Relaxed structures from a DFT study of InCl3 adsorbed on amorphous InGaZnO4 with 6.9 OH per nm²

They can include metastable forms and reference structures, such as a clean host or a free molecule. Learned potentials proposed many of the starting structures, and made any amorphous part.

A slab (Cl3Ga12H14In13O55Zn12), relaxed in r2SCAN+rVV10 with the first 49 atoms held:
109
Lattice="10.829 0 0 0.3179 10.7511 0 0 0 33" pbc="T T F"
H 6.159 1.301 5.038
H 9.985 6.903 5
O 6.706 1.677 5.732
H 1.831 8.44 5.737
O 10.09 6.826 5.95
H 6.772 5.285 6.134
O 8.868 9.608 6.05
O 2.513 8.651 6.381
H 3.297 10.146 6.561
Zn 3.717 7.121 6.902
Zn 6.086 3.032 7.03
O 6.423 4.947 6.963
O 2.601 5.678 7.016
In 7.698 0.346 7.124
Zn 0.766 6.134 7.088
Ga 9.493 8.29 7.071
O 3.888 10.652 7.162
O 5.386 7.717 7.442
O 4.489 2.702 8.114
O 0.259 7.92 8.051
O 1.716 3.176 8.243
Zn 1.709 9.127 8.236
Ga 4.83 9.322 8.173
O 7.258 2.042 8.269
In 2.622 1.39 8.402
H 9.552 5.044 8.396
O 10.501 5.272 8.447
O 8.415 7.617 8.45
O 6.345 10.305 8.376
In 3.377 4.463 8.578
In 6.727 6.307 8.645
O 9.246 10.389 8.787
O 0.994 0.127 8.881
O 3.435 8.629 9.243
In 5.629 1.426 9.6
O 8.09 4.944 9.619
O 4.987 5.459 9.582
Ga 10.218 0.599 9.681
O 9.913 2.411 9.734
Zn 8.079 2.971 9.749
In 10.23 7.105 9.838
In 7.68 9.351 9.783
In 0.573 3.853 9.89
O 3.678 0.929 10.12
O 2.184 5.177 10.183
Zn 4.381 7.154 10.381
O 6.287 7.765 10.385
O 6.467 2.804 10.964
Zn 2.419 8.977 10.968
O 0.556 8.519 10.882
O 6.55 0.071 10.966
O 1.527 2.357 11.234
O 10.414 5.519 11.201
Zn 5.693 4.606 11.265
Ga 8.691 4.965 11.431
O 8.771 8.309 11.392
O 9.985 0.357 11.524
Ga 2.902 1.223 11.825
O 3.285 7.372 11.909
Ga 7.153 7.533 12.141
Ga 10.232 9.345 12.065
O 8.918 3.277 12.175
O 7.187 5.69 12.198
In 2.264 5.495 12.261
O 2.946 10.181 12.317
In 6.555 1.3 12.561
In 10.754 2.154 12.57
O 4.223 4.63 12.583
O 4.41 1.686 12.901
O 5.904 8.393 13.155
Zn 4.03 8.676 13.253
O 1.007 4.073 13.564
O 1.54 1.321 13.745
Ga 4.763 3.339 13.716
O 1.112 6.638 13.675
O 10.71 9.655 13.816
O 7.421 0.04 13.947
O 6.577 2.972 13.981
Ga 8.368 3.362 13.969
Zn 1.783 10.204 13.987
H 4.402 0.412 14.11
H 1.643 7.343 14.134
O 8.224 7.918 14.193
O 9.06 4.965 14.446
O 9.642 2.123 14.466
Ga 6.866 9.27 14.46
O 4.879 10.344 14.635
Ga 10.953 5.395 14.704
O 2.583 8.566 14.666
Zn 9.115 0.36 14.825
In 1.74 2.774 15.154
Zn 10.149 8.468 15.209
O 3.8 3.395 15.303
Ga 8.378 6.454 15.304
H 2.844 8.504 15.599
O 10.159 6.723 15.871
H 4.277 2.971 16.041
O 0.869 4.382 16.154
O 6.588 9.191 16.321
O 9.646 9.974 16.346
O 6.929 6.434 16.375
H 6.547 8.254 16.609
In 4.822 10.439 16.702
Cl 2.088 0.998 16.88
H 8.835 9.85 16.853
H 0.625 4.542 17.068
H 6.916 5.78 17.077
Cl 5.614 1.659 17.407
Cl 3.697 8.65 17.757

A slab (Cl3Ga12H14In13O55Zn12), relaxed in r2SCAN+rVV10 with the first 49 atoms held:
109
Lattice="10.829 0 0 0.3179 10.7511 0 0 0 33" pbc="T T F"
H 6.159 1.301 5.038
H 9.985 6.903 5
O 6.706 1.677 5.732
H 1.831 8.44 5.737
O 10.09 6.826 5.95
H 6.772 5.285 6.134
O 8.868 9.608 6.05
O 2.513 8.651 6.381
H 3.297 10.146 6.561
Zn 3.717 7.121 6.902
Zn 6.086 3.032 7.03
O 6.423 4.947 6.963
O 2.601 5.678 7.016
In 7.698 0.346 7.124
Zn 0.766 6.134 7.088
Ga 9.493 8.29 7.071
O 3.888 10.652 7.162
O 5.386 7.717 7.442
O 4.489 2.702 8.114
O 0.259 7.92 8.051
O 1.716 3.176 8.243
Zn 1.709 9.127 8.236
Ga 4.83 9.322 8.173
O 7.258 2.042 8.269
In 2.622 1.39 8.402
H 9.552 5.044 8.396
O 10.501 5.272 8.447
O 8.415 7.617 8.45
O 6.345 10.305 8.376
In 3.377 4.463 8.578
In 6.727 6.307 8.645
O 9.246 10.389 8.787
O 0.994 0.127 8.881
O 3.435 8.629 9.243
In 5.629 1.426 9.6
O 8.09 4.944 9.619
O 4.987 5.459 9.582
Ga 10.218 0.599 9.681
O 9.913 2.411 9.734
Zn 8.079 2.971 9.749
In 10.23 7.105 9.838
In 7.68 9.351 9.783
In 0.573 3.853 9.89
O 3.678 0.929 10.12
O 2.184 5.177 10.183
Zn 4.381 7.154 10.381
O 6.287 7.765 10.385
O 6.467 2.804 10.964
Zn 2.419 8.977 10.968
O 0.553 8.521 10.884
O 6.546 0.068 10.964
O 1.537 2.354 11.221
O 10.409 5.513 11.198
Zn 5.688 4.602 11.267
Ga 8.691 4.954 11.445
O 8.765 8.308 11.406
O 9.988 0.36 11.526
Ga 2.913 1.224 11.837
O 3.291 7.365 11.91
Ga 7.138 7.527 12.125
Ga 10.227 9.35 12.065
O 8.906 3.251 12.177
O 7.181 5.69 12.191
In 2.275 5.482 12.266
O 2.971 10.171 12.317
In 6.586 1.313 12.549
In 10.761 2.169 12.557
O 4.231 4.612 12.591
O 4.429 1.673 12.914
O 5.924 8.375 13.186
Zn 4.046 8.66 13.247
O 1.021 4.076 13.548
O 1.55 1.319 13.715
Ga 4.782 3.33 13.737
O 1.125 6.644 13.68
O 10.717 9.651 13.821
O 7.487 0.025 13.888
O 6.598 2.953 13.989
Ga 8.384 3.373 13.989
Zn 1.801 10.201 13.982
H 4.452 0.391 14.118
H 1.661 7.34 14.144
O 9.095 5.001 14.336
O 8.243 7.939 14.274
O 9.678 2.144 14.49
Ga 6.888 9.296 14.461
Ga 10.952 5.404 14.693
O 2.609 8.57 14.661
O 4.931 10.332 14.66
Zn 9.164 0.362 14.779
In 1.72 2.766 15.141
Zn 10.102 8.432 15.166
O 3.777 3.381 15.295
Ga 8.343 6.401 15.314
H 2.891 8.53 15.589
O 10.135 6.705 15.882
H 4.255 3.045 16.076
O 0.868 4.385 16.142
O 6.938 5.799 16.226
O 6.709 9.323 16.346
O 9.476 9.945 16.334
H 6.423 6.506 16.63
H 7.581 9.588 16.697
In 4.907 10.49 16.727
Cl 1.997 0.934 16.828
H 0.541 4.506 17.037
H 10.054 10.197 17.061
Cl 5.492 1.757 17.536
Cl 3.792 8.65 17.695

A slab (Cl3Ga12H14In13O55Zn12), relaxed in r2SCAN+rVV10 with the first 49 atoms held:
109
Lattice="10.829 0 0 0.3179 10.7511 0 0 0 33" pbc="T T F"
H 6.159 1.301 5.038
H 9.985 6.903 5
O 6.706 1.677 5.732
H 1.831 8.44 5.737
O 10.09 6.826 5.95
H 6.772 5.285 6.134
O 8.868 9.608 6.05
O 2.513 8.651 6.381
H 3.297 10.146 6.561
Zn 3.717 7.121 6.902
Zn 6.086 3.032 7.03
O 6.423 4.947 6.963
O 2.601 5.678 7.016
In 7.698 0.346 7.124
Zn 0.766 6.134 7.088
Ga 9.493 8.29 7.071
O 3.888 10.652 7.162
O 5.386 7.717 7.442
O 4.489 2.702 8.114
O 0.259 7.92 8.051
O 1.716 3.176 8.243
Zn 1.709 9.127 8.236
Ga 4.83 9.322 8.173
O 7.258 2.042 8.269
In 2.622 1.39 8.402
H 9.552 5.044 8.396
O 10.501 5.272 8.447
O 8.415 7.617 8.45
O 6.345 10.305 8.376
In 3.377 4.463 8.578
In 6.727 6.307 8.645
O 9.246 10.389 8.787
O 0.994 0.127 8.881
O 3.435 8.629 9.243
In 5.629 1.426 9.6
O 8.09 4.944 9.619
O 4.987 5.459 9.582
Ga 10.218 0.599 9.681
O 9.913 2.411 9.734
Zn 8.079 2.971 9.749
In 10.23 7.105 9.838
In 7.68 9.351 9.783
In 0.573 3.853 9.89
O 3.678 0.929 10.12
O 2.184 5.177 10.183
Zn 4.381 7.154 10.381
O 6.287 7.765 10.385
O 6.467 2.804 10.964
Zn 2.419 8.977 10.968
O 0.554 8.523 10.871
O 6.556 0.069 10.976
O 1.524 2.354 11.213
O 10.412 5.521 11.196
Zn 5.691 4.595 11.268
Ga 8.693 4.968 11.431
O 8.76 8.303 11.412
O 9.97 0.357 11.52
Ga 2.9 1.227 11.833
O 3.316 7.385 11.923
Ga 7.124 7.526 12.099
Ga 10.232 9.341 12.064
O 8.922 3.293 12.193
O 7.19 5.693 12.201
In 2.284 5.498 12.26
O 2.974 10.173 12.304
In 6.57 1.285 12.584
In 10.753 2.156 12.556
O 4.236 4.63 12.598
O 4.426 1.691 12.886
O 5.973 8.379 13.21
Zn 4.083 8.708 13.263
O 1.011 4.07 13.554
O 1.571 1.317 13.692
Ga 4.773 3.33 13.727
O 1.122 6.636 13.654
O 10.729 9.645 13.798
O 7.436 0.044 14.011
O 6.595 2.97 13.986
Ga 8.387 3.384 13.992
Zn 1.798 10.196 13.966
H 4.353 0.439 14.113
H 1.658 7.345 14.104
O 8.336 7.969 14.387
O 9.666 2.131 14.465
O 9.078 4.982 14.501
Ga 6.945 9.237 14.528
O 2.586 8.548 14.646
O 4.807 10.356 14.619
Ga 10.986 5.396 14.709
Zn 9.161 0.353 14.832
In 1.722 2.751 15.133
O 3.788 3.341 15.301
Zn 10.233 8.474 15.253
Ga 8.463 6.465 15.438
H 2.808 8.463 15.587
O 10.268 6.718 15.921
H 4.256 2.911 16.044
O 0.906 4.371 16.147
O 6.439 9.134 16.321
O 9.806 10.019 16.376
O 7.018 6.415 16.511
H 6.501 8.216 16.656
In 4.721 10.369 16.683
Cl 1.875 0.937 16.835
H 10.491 10.342 16.97
H 0.701 4.56 17.066
H 7.023 5.768 17.22
Cl 5.38 1.622 17.485
Cl 3.515 8.645 17.761

A slab (Cl3Ga12H14In13O55Zn12), relaxed in r2SCAN+rVV10 with the first 49 atoms held:
109
Lattice="10.829 0 0 0.3179 10.7511 0 0 0 33" pbc="T T F"
H 6.159 1.301 5.038
H 9.985 6.903 5
O 6.706 1.677 5.732
H 1.831 8.44 5.737
O 10.09 6.826 5.95
H 6.772 5.285 6.134
O 8.868 9.608 6.05
O 2.513 8.651 6.381
H 3.297 10.146 6.561
Zn 3.717 7.121 6.902
Zn 6.086 3.032 7.03
O 6.423 4.947 6.963
O 2.601 5.678 7.016
In 7.698 0.346 7.124
Zn 0.766 6.134 7.088
Ga 9.493 8.29 7.071
O 3.888 10.652 7.162
O 5.386 7.717 7.442
O 4.489 2.702 8.114
O 0.259 7.92 8.051
O 1.716 3.176 8.243
Zn 1.709 9.127 8.236
Ga 4.83 9.322 8.173
O 7.258 2.042 8.269
In 2.622 1.39 8.402
H 9.552 5.044 8.396
O 10.501 5.272 8.447
O 8.415 7.617 8.45
O 6.345 10.305 8.376
In 3.377 4.463 8.578
In 6.727 6.307 8.645
O 9.246 10.389 8.787
O 0.994 0.127 8.881
O 3.435 8.629 9.243
In 5.629 1.426 9.6
O 8.09 4.944 9.619
O 4.987 5.459 9.582
Ga 10.218 0.599 9.681
O 9.913 2.411 9.734
Zn 8.079 2.971 9.749
In 10.23 7.105 9.838
In 7.68 9.351 9.783
In 0.573 3.853 9.89
O 3.678 0.929 10.12
O 2.184 5.177 10.183
Zn 4.381 7.154 10.381
O 6.287 7.765 10.385
O 6.467 2.804 10.964
Zn 2.419 8.977 10.968
O 0.553 8.524 10.875
O 6.553 0.071 10.972
O 1.538 2.348 11.242
O 10.412 5.518 11.198
Zn 5.702 4.607 11.256
O 8.756 8.309 11.407
O 9.983 0.36 11.526
Ga 8.691 4.968 11.452
Ga 2.922 1.224 11.83
O 3.28 7.361 11.904
Ga 7.127 7.553 12.144
Ga 10.218 9.345 12.053
O 8.899 3.252 12.152
O 7.175 5.712 12.187
In 2.274 5.47 12.265
O 2.97 10.175 12.319
In 6.595 1.313 12.558
In 10.756 2.17 12.573
O 4.233 4.616 12.563
O 4.422 1.675 12.925
O 5.9 8.44 13.174
Zn 4.023 8.635 13.241
O 1.036 4.067 13.546
Ga 4.79 3.349 13.718
O 1.145 6.633 13.694
O 1.498 1.297 13.771
O 10.693 9.613 13.802
Zn 1.75 10.176 13.937
O 7.444 0.046 13.968
O 6.596 2.967 13.966
Ga 8.376 3.391 13.968
H 4.49 0.388 14.114
O 9.107 5.031 14.236
H 1.668 7.333 14.16
O 8.188 7.966 14.291
O 9.64 2.151 14.473
Ga 6.826 9.323 14.512
Ga 10.947 5.394 14.679
O 2.619 8.592 14.664
Zn 9.159 0.357 14.792
O 4.974 10.397 14.751
In 1.764 2.772 15.151
Zn 10.099 8.448 15.226
O 3.794 3.466 15.274
Ga 8.33 6.39 15.259
H 2.869 8.588 15.602
O 10.104 6.69 15.864
H 4.288 3.194 16.072
O 0.807 4.346 16.134
O 6.946 5.634 16.095
O 9.961 10.061 16.333
O 2.356 1.304 16.594
H 6.424 6.26 16.604
In 4.176 0.119 16.721
Cl 6.663 9.109 16.785
H 1.644 0.776 16.978
H 0.557 4.535 17.041
H 9.324 10.027 17.053
Cl 5.502 1.913 17.492
Cl 3.248 9.149 17.781

A slab (Cl3Ga12H14In13O55Zn12), relaxed in r2SCAN+rVV10 with the first 49 atoms held:
109
Lattice="10.829 0 0 0.3179 10.7511 0 0 0 33" pbc="T T F"
H 6.159 1.301 5.038
H 9.985 6.903 5
O 6.706 1.677 5.732
H 1.831 8.44 5.737
O 10.09 6.826 5.95
H 6.772 5.285 6.134
O 8.868 9.608 6.05
O 2.513 8.651 6.381
H 3.297 10.146 6.561
Zn 3.717 7.121 6.902
Zn 6.086 3.032 7.03
O 6.423 4.947 6.963
O 2.601 5.678 7.016
In 7.698 0.346 7.124
Zn 0.766 6.134 7.088
Ga 9.493 8.29 7.071
O 3.888 10.652 7.162
O 5.386 7.717 7.442
O 4.489 2.702 8.114
O 0.259 7.92 8.051
O 1.716 3.176 8.243
Zn 1.709 9.127 8.236
Ga 4.83 9.322 8.173
O 7.258 2.042 8.269
In 2.622 1.39 8.402
H 9.552 5.044 8.396
O 10.501 5.272 8.447
O 8.415 7.617 8.45
O 6.345 10.305 8.376
In 3.377 4.463 8.578
In 6.727 6.307 8.645
O 9.246 10.389 8.787
O 0.994 0.127 8.881
O 3.435 8.629 9.243
In 5.629 1.426 9.6
O 8.09 4.944 9.619
O 4.987 5.459 9.582
Ga 10.218 0.599 9.681
O 9.913 2.411 9.734
Zn 8.079 2.971 9.749
In 10.23 7.105 9.838
In 7.68 9.351 9.783
In 0.573 3.853 9.89
O 3.678 0.929 10.12
O 2.184 5.177 10.183
Zn 4.381 7.154 10.381
O 6.287 7.765 10.385
O 6.467 2.804 10.964
Zn 2.419 8.977 10.968
O 0.583 8.469 10.932
O 6.595 0.101 10.955
O 1.555 2.368 11.233
O 10.39 5.509 11.201
Zn 5.674 4.597 11.293
O 8.797 8.317 11.341
Ga 8.663 4.96 11.45
O 10.041 0.316 11.55
Ga 2.935 1.238 11.837
O 3.282 7.34 11.889
Ga 10.249 9.291 12.106
O 8.877 3.267 12.207
O 7.145 5.709 12.175
Ga 7.166 7.562 12.166
In 2.283 5.444 12.265
O 2.967 10.188 12.299
In 10.753 2.191 12.514
In 6.521 1.336 12.552
O 4.232 4.618 12.645
O 4.417 1.69 12.902
Zn 4.066 8.625 13.117
O 5.915 8.665 13.089
O 0.937 4.126 13.508
O 1.253 6.663 13.715
O 1.539 1.335 13.772
Ga 4.716 3.291 13.789
O 7.439 0.093 13.919
O 8.176 7.841 13.912
O 10.724 9.59 13.906
Zn 1.796 10.214 13.918
O 6.57 2.979 14.017
Ga 8.376 3.374 14.04
H 1.786 7.365 14.148
O 9.731 2.145 14.448
O 9.092 5.008 14.395
Ga 7.061 9.236 14.403
Zn 9.209 0.335 14.568
O 2.82 8.693 14.613
Ga 10.944 5.503 14.659
In 1.443 2.813 15.168
Ga 8.371 6.52 15.198
O 3.607 3.25 15.304
H 3.009 8.7 15.557
Zn 10.651 8.639 15.701
O 10.11 6.868 15.768
H 3.84 3.884 15.992
O 0.875 4.577 16.157
O 6.905 6.181 16.159
O 6.878 9.218 16.226
O 9.47 10.218 16.398
H 6.605 6.994 16.582
H 6.27 9.877 16.574
H 8.533 9.966 16.584
O 1.066 1.613 16.899
H 0.292 4.539 16.925
H 1.689 0.874 16.952
Cl 1.41 9.332 17.198
Cl 8.76 2.759 17.383
In 10.126 0.834 17.759
Cl 10.095 0.176 19.977

A slab (Ga12H14In12O55Zn12), relaxed in r2SCAN+rVV10 with the first 49 atoms held:
105
Lattice="10.829 0 0 0.3179 10.7511 0 0 0 29" pbc="T T F"
H 6.159 1.301 5.038
H 9.985 6.903 5
O 6.706 1.677 5.732
H 1.831 8.44 5.737
O 10.09 6.826 5.95
H 6.772 5.285 6.134
O 8.868 9.608 6.05
O 2.513 8.651 6.381
H 3.297 10.146 6.561
Zn 3.717 7.121 6.902
Zn 6.086 3.032 7.03
O 6.423 4.947 6.963
O 2.601 5.678 7.016
In 7.698 0.346 7.124
Zn 0.766 6.134 7.088
Ga 9.493 8.29 7.071
O 3.888 10.652 7.162
O 5.386 7.717 7.442
O 4.489 2.702 8.114
O 0.259 7.92 8.051
O 1.716 3.176 8.243
Zn 1.709 9.127 8.236
Ga 4.83 9.322 8.173
O 7.258 2.042 8.269
In 2.622 1.39 8.402
H 9.552 5.044 8.396
O 10.501 5.272 8.447
O 8.415 7.617 8.45
O 6.345 10.305 8.376
In 3.377 4.463 8.578
In 6.727 6.307 8.645
O 9.246 10.389 8.787
O 0.994 0.127 8.881
O 3.435 8.629 9.243
In 5.629 1.426 9.6
O 8.09 4.944 9.619
O 4.987 5.459 9.582
Ga 10.218 0.599 9.681
O 9.913 2.411 9.734
Zn 8.079 2.971 9.749
In 10.23 7.105 9.838
In 7.68 9.351 9.783
In 0.573 3.853 9.89
O 3.678 0.929 10.12
O 2.184 5.177 10.183
Zn 4.381 7.154 10.381
O 6.287 7.765 10.385
O 6.467 2.804 10.964
Zn 2.419 8.977 10.968
O 0.574 8.498 10.883
O 6.533 0.071 10.959
O 10.423 5.516 11.204
O 1.497 2.337 11.348
Zn 5.702 4.632 11.27
O 8.794 8.3 11.326
Ga 8.69 4.975 11.428
O 9.967 0.331 11.513
Ga 2.917 1.219 11.78
O 3.279 7.412 11.911
Ga 10.221 9.309 12.048
O 8.903 3.261 12.137
In 2.228 5.577 12.242
O 7.177 5.682 12.189
Ga 7.221 7.556 12.267
O 2.834 10.239 12.331
In 6.514 1.279 12.562
In 10.679 2.063 12.6
O 4.185 4.67 12.6
O 4.364 1.708 12.883
O 5.871 8.378 13.186
Zn 4.012 8.741 13.268
O 0.968 4.167 13.502
Ga 4.744 3.355 13.676
O 1.103 6.703 13.714
O 10.659 9.643 13.794
Ga 8.312 3.356 13.913
O 7.31 0.022 13.972
O 6.527 2.963 13.994
O 8.257 7.79 13.96
Zn 1.718 10.144 13.996
O 1.349 1.274 14.069
H 4.387 0.302 14.186
H 1.644 7.353 14.234
O 9.526 2.084 14.441
O 9.06 4.925 14.384
Ga 6.526 9.421 14.585
Ga 10.877 5.476 14.675
O 2.576 8.571 14.729
O 4.789 10.239 14.71
Zn 9.007 0.32 14.834
In 1.721 2.964 15.002
Zn 9.962 8.452 15.132
Ga 8.258 6.419 15.158
O 3.801 3.259 15.333
H 3.053 8.751 15.546
H 4.219 2.573 15.87
O 10.016 6.713 15.854
O 0.914 4.479 16.146
O 6.778 6.086 16.132
O 6.932 8.968 16.303
O 9.53 9.929 16.345
H 6.644 8.072 16.526
H 8.641 9.676 16.662
H 6.93 5.462 16.845
H 0.468 4.482 16.997
